Relaxed structures from a DFT study of these cases:
- the reaction Hf(NMe2)4 → C8H23HfN4* + H* (by C-H scission; Hf(NMe2)4 = tetrakis(dimethylamido)hafnium) at a full inhibitor layer of acetylacetone (enol) (bound by Hacac → C5H7O2* + ½ H2; 3.3 per nm²), less one molecule per cell, on bare Mo(110)
- tetrakis(dimethylamido)hafnium adsorbed on a full inhibitor layer of acetylacetone (enol) (bound by Hacac → C5H7O2* + ½ H2; 3.3 per nm²), less one molecule per cell, on bare Mo(110)
- the reaction [C5H7O2]* + Hf(NMe2)4 → NMe2* + [C5H7O2]Hf(NMe2)3* (Hf(NMe2)4 = tetrakis(dimethylamido)hafnium) at a full inhibitor layer of acetylacetone (enol) (bound by Hacac → C5H7O2* + ½ H2; 3.3 per nm²), less one molecule per cell, on bare Mo(110)
- the reaction Hf(NMe2)4 → C8H23HfN4* + H* (by C-H scission; Hf(NMe2)4 = tetrakis(dimethylamido)hafnium) at a full inhibitor layer of acetylacetone (enol) (bound by Hacac → C5H7O2* + ½ H2; 3.3 per nm²) on bare Mo(110)
- the reaction Hf(NMe2)4 → Hf(NMe2)3* + NMe2* (Hf(NMe2)4 = tetrakis(dimethylamido)hafnium) at a full inhibitor layer of acetylacetone (enol) (bound by Hacac → C5H7O2* + ½ H2; 3.3 per nm²), less one molecule per cell, on bare Mo(110)
- the reaction Hf(NMe2)4 → Hf(NMe2)3* + NMe2* (Hf(NMe2)4 = tetrakis(dimethylamido)hafnium) at a full inhibitor layer of acetylacetone (enol) (bound by Hacac → C5H7O2* + ½ H2; 3.3 per nm²) on bare Mo(110)
- tetrakis(dimethylamido)hafnium adsorbed on a full inhibitor layer of acetylacetone (enol) (bound by Hacac → C5H7O2* + ½ H2; 3.3 per nm²) on bare Mo(110)
- the reaction [C5H7O2]* + Hf(NMe2)4 → NMe2* + [C5H7O2]Hf(NMe2)3* (Hf(NMe2)4 = tetrakis(dimethylamido)hafnium) at a full inhibitor layer of acetylacetone (enol) (bound by Hacac → C5H7O2* + ½ H2; 3.3 per nm²) on bare Mo(110)

They can include metastable forms and reference structures, such as a clean host or a free molecule. Learned potentials proposed many of the starting structures, and made any amorphous part.

A slab (C20H28Mo88O8), relaxed in r2SCAN+rVV10 with the first 44 atoms held:
144
Lattice="12.9631 0 0 -6.1003 11.8623 0 0 0 25" pbc="T T F"
Mo 6.482 0 6
Mo 9.15 0.539 6
Mo 11.819 1.078 6
Mo 1.525 1.618 6
Mo 4.194 2.157 6
Mo 6.863 2.696 6
Mo 9.532 3.235 6
Mo -0.762 3.774 6
Mo 1.906 4.314 6
Mo 4.575 4.853 6
Mo 7.244 5.392 6
Mo -3.05 5.931 6
Mo -0.381 6.47 6
Mo 2.288 7.01 6
Mo 4.957 7.549 6
Mo 7.625 8.088 6
Mo -2.669 8.627 6
Mo 0 9.166 6
Mo 2.669 9.706 6
Mo 5.338 10.245 6
Mo -4.957 10.784 6
Mo -2.288 11.323 6
Mo 0 0 8.223
Mo 2.669 0.539 8.223
Mo 5.338 1.078 8.223
Mo 8.007 1.618 8.223
Mo 10.676 2.157 8.223
Mo 0.381 2.696 8.223
Mo 3.05 3.235 8.223
Mo 5.719 3.774 8.223
Mo 8.388 4.314 8.223
Mo -1.906 4.853 8.223
Mo 0.763 5.392 8.223
Mo 3.431 5.931 8.223
Mo 6.1 6.47 8.223
Mo 8.769 7.01 8.223
Mo -1.525 7.549 8.223
Mo 1.144 8.088 8.223
Mo 3.813 8.627 8.223
Mo 6.482 9.166 8.223
Mo -3.813 9.706 8.223
Mo -1.144 10.245 8.223
Mo 1.525 10.784 8.223
Mo 4.194 11.323 8.223
Mo 1.515 1.616 10.437
Mo 6.844 2.709 10.423
Mo -0.775 3.761 10.43
Mo 1.878 4.318 10.378
Mo 2.268 7.007 10.446
Mo -2.653 8.636 10.429
Mo 0.05 9.18 10.44
Mo 5.357 10.212 10.426
Mo 6.474 0.02 10.455
Mo 9.132 0.514 10.487
Mo 11.778 1.057 10.455
Mo 4.188 2.158 10.511
Mo 9.517 3.228 10.465
Mo 4.579 4.868 10.489
Mo 7.263 5.413 10.466
Mo -3.047 5.927 10.496
Mo -0.397 6.455 10.474
Mo 4.951 7.524 10.461
Mo 7.63 8.09 10.456
Mo 2.696 9.714 10.484
Mo -4.941 10.798 10.48
Mo -2.271 11.327 10.494
Mo 0.355 2.719 12.498
Mo 6.539 9.127 12.529
Mo 7.912 1.667 12.589
Mo 10.696 2.071 12.622
Mo 2.91 3.277 12.649
Mo 8.398 4.269 12.619
Mo 0.696 5.42 12.638
Mo 3.335 5.899 12.582
Mo -1.522 7.635 12.567
Mo 1.128 8.131 12.564
Mo 3.772 8.604 12.61
Mo -1.135 10.3 12.648
Mo 6.886 11.795 12.613
Mo 2.579 0.643 12.731
Mo 5.279 1.178 12.7
Mo 5.804 3.813 12.684
Mo -1.886 4.703 12.71
Mo 6.12 6.425 12.724
Mo -3.831 9.598 12.709
Mo 1.492 10.775 12.726
Mo 4.377 11.192 12.696
Mo 8.847 6.999 12.787
O 4.587 6.673 14.143
O 0.05 6.875 14.052
O -2.036 11.776 14.11
O 10.024 0.734 14.207
O 5.225 2.61 14.34
O 9.595 4.592 14.295
O 4.059 9.814 14.348
O 1.234 0.215 14.37
C 8.642 0.503 14.434
C -1.04 5.931 14.435
H 7.781 2.572 14.498
C 3.723 4.466 14.453
C 4.984 5.331 14.509
C -2.338 6.731 14.465
C 3.909 3.01 14.635
C -2.284 10.46 14.597
C 9.387 5.941 14.704
C -4.849 10.784 14.793
C 2.806 9.86 14.87
C -3.64 10.088 14.952
C 2.118 11.074 14.955
C 8.024 1.68 15.149
H 2.957 4.857 15.137
H -2.281 7.582 15.155
H -0.253 9.948 15.178
H 2.815 7.775 15.415
H 6.033 10.882 15.36
H 7.088 1.421 15.639
H -3.706 9.192 15.56
C -1.242 10.059 15.625
H 1.265 11.095 15.62
H 0.336 4.809 15.66
C -0.65 5.275 15.74
H 6.792 9.313 15.669
C 6.954 10.393 15.674
H 3.381 1.291 15.825
C 2.462 8.731 15.8
H 8.755 2.091 15.851
C 3.345 2.378 15.878
C 5.583 5.366 15.89
H 2.305 2.678 16.016
H -1.372 4.494 15.985
H 6.305 6.176 15.968
H 1.388 8.668 15.973
H 6.069 4.418 16.125
C 8.854 5.995 16.111
H -1.504 9.114 16.098
H 8.082 5.245 16.249
H 8.434 6.976 16.346
H -1.196 10.836 16.398
H 4.787 5.543 16.627
H -0.629 6.01 16.557
H 7.177 10.705 16.702
H 3.924 2.705 16.752
H 9.658 5.789 16.829
H 2.96 8.913 16.76

A slab (C28H52HfMo88N4O8), relaxed in r2SCAN+rVV10 with the first 44 atoms held:
181
Lattice="12.9631 0 0 -6.1003 11.8623 0 0 0 30" pbc="T T F"
Mo 6.482 0 6
Mo 9.15 0.539 6
Mo 11.819 1.078 6
Mo 1.525 1.618 6
Mo 4.194 2.157 6
Mo 6.863 2.696 6
Mo 9.532 3.235 6
Mo -0.762 3.774 6
Mo 1.906 4.314 6
Mo 4.575 4.853 6
Mo 7.244 5.392 6
Mo -3.05 5.931 6
Mo -0.381 6.47 6
Mo 2.288 7.01 6
Mo 4.957 7.549 6
Mo 7.625 8.088 6
Mo -2.669 8.627 6
Mo 0 9.166 6
Mo 2.669 9.706 6
Mo 5.338 10.245 6
Mo -4.957 10.784 6
Mo -2.288 11.323 6
Mo 0 0 8.223
Mo 2.669 0.539 8.223
Mo 5.338 1.078 8.223
Mo 8.007 1.618 8.223
Mo 10.676 2.157 8.223
Mo 0.381 2.696 8.223
Mo 3.05 3.235 8.223
Mo 5.719 3.774 8.223
Mo 8.388 4.314 8.223
Mo -1.906 4.853 8.223
Mo 0.763 5.392 8.223
Mo 3.431 5.931 8.223
Mo 6.1 6.47 8.223
Mo 8.769 7.01 8.223
Mo -1.525 7.549 8.223
Mo 1.144 8.088 8.223
Mo 3.813 8.627 8.223
Mo 6.482 9.166 8.223
Mo -3.813 9.706 8.223
Mo -1.144 10.245 8.223
Mo 1.525 10.784 8.223
Mo 4.194 11.323 8.223
Mo 6.455 0.013 10.427
Mo 6.851 2.711 10.413
Mo 9.524 3.234 10.446
Mo -0.753 3.768 10.431
Mo 1.881 4.304 10.399
Mo 7.263 5.407 10.43
Mo 2.271 7.004 10.447
Mo -2.671 8.646 10.429
Mo 0.038 9.181 10.444
Mo 9.139 0.513 10.466
Mo 11.802 1.085 10.475
Mo 1.511 1.576 10.516
Mo 4.176 2.156 10.506
Mo 4.57 4.868 10.487
Mo -3.041 5.928 10.47
Mo -0.395 6.461 10.458
Mo 4.949 7.532 10.452
Mo 7.628 8.086 10.45
Mo 2.701 9.715 10.487
Mo 5.383 10.246 10.464
Mo -4.97 10.795 10.492
Mo -2.303 11.311 10.469
Mo 10.644 2.138 12.536
Mo 1.145 8.091 12.548
Mo 5.273 1.144 12.605
Mo 8.028 1.543 12.553
Mo 0.423 2.735 12.639
Mo 8.419 4.245 12.641
Mo -1.851 4.745 12.638
Mo 3.365 5.869 12.59
Mo -1.539 7.637 12.555
Mo 3.78 8.645 12.589
Mo 6.567 9.101 12.565
Mo -1.134 10.28 12.633
Mo 2.947 3.25 12.7
Mo 5.902 3.794 12.654
Mo 0.701 5.397 12.652
Mo 6.142 6.381 12.68
Mo 8.875 6.896 12.701
Mo -3.818 9.652 12.678
Mo 1.406 10.734 12.731
Mo 4.373 11.234 12.706
Mo 2.728 0.513 12.78
Mo 12.882 0.101 13.038
O 9.543 0.789 14
O -0.007 6.988 14.021
O 4.614 6.661 14.123
O 5.378 2.56 14.236
O 9.704 4.406 14.284
O 3.948 9.866 14.345
C 3.856 4.428 14.433
C -0.976 5.933 14.418
C -2.353 6.612 14.402
H 5.832 8.488 14.415
N -0.134 1.847 14.501
C 5.072 5.349 14.5
C 8.275 0.497 14.557
C 9.417 5.743 14.646
C 7.641 9.791 14.57
H -0.641 10.685 14.552
H 10.812 2.639 14.667
C 4.104 2.985 14.666
C -2.869 10.539 14.652
C 2.649 9.813 14.763
O -3.277 11.845 14.849
C -3.903 9.546 14.896
C 1.894 10.99 14.94
O 7.157 11.073 14.913
H 3.094 4.781 15.143
H -2.336 7.439 15.125
C 6.71 8.72 15.076
H 1.86 1.681 15.17
C 11.582 2.106 15.234
H 7.953 2.545 15.213
C -1.489 10.278 15.192
H 2.771 7.721 15.318
H 7.233 7.786 15.254
H -3.649 8.599 15.344
H -1.286 9.232 15.412
C 0.889 1.968 15.526
H 11.155 1.19 15.634
C 7.867 1.525 15.593
H 1.055 10.895 15.619
C 2.339 8.654 15.68
H 0.463 5.066 15.779
C -0.554 5.468 15.789
H 1.264 8.518 15.795
H 6.831 1.368 15.893
H 0.944 3.002 15.885
C 5.628 5.393 15.901
H 6.335 6.206 16.033
H 6.204 9.057 15.986
H 3.841 1.416 16.125
C 3.895 2.499 16.07
H -1.181 2.78 16.071
H 6.119 4.452 16.146
H -1.234 4.699 16.15
C 8.883 5.756 16.053
H -1.334 10.887 16.092
H 5.094 11.019 16.09
H 8.094 5.018 16.158
H 0.579 1.39 16.416
H 8.501 6.732 16.355
H 8.52 1.424 16.47
H 3.001 2.92 16.519
H -0.585 6.312 16.491
H 4.801 5.545 16.609
H 4.751 2.835 16.665
H 2.774 8.87 16.665
H 9.686 5.488 16.751
Hf -4.693 11.137 16.812
C 5.097 11.116 17.174
H -2.257 9.273 17.381
H 10.524 0.079 17.456
H 4.651 10.198 17.596
H -2.984 7.709 17.73
N 6.431 11.324 17.692
N -4.324 9.353 17.811
C -3.009 8.777 17.995
N 2.375 0.552 18.108
H -2.031 11.158 18.22
H 7.717 7.527 18.345
H 0.909 2.046 18.361
H 6.666 8.95 18.417
H 4.402 1.003 18.517
H 2.578 2.61 18.576
C 7.682 8.6 18.595
C 3.661 0.202 18.671
C 1.894 1.762 18.734
H -2.673 8.85 19.042
C 6.351 11.512 19.133
H 11.924 0.582 19.385
H 5.79 10.691 19.604
H -5.621 11.54 19.584
H 7.883 8.674 19.677
H 3.599 0.021 19.756
H 1.805 1.634 19.825
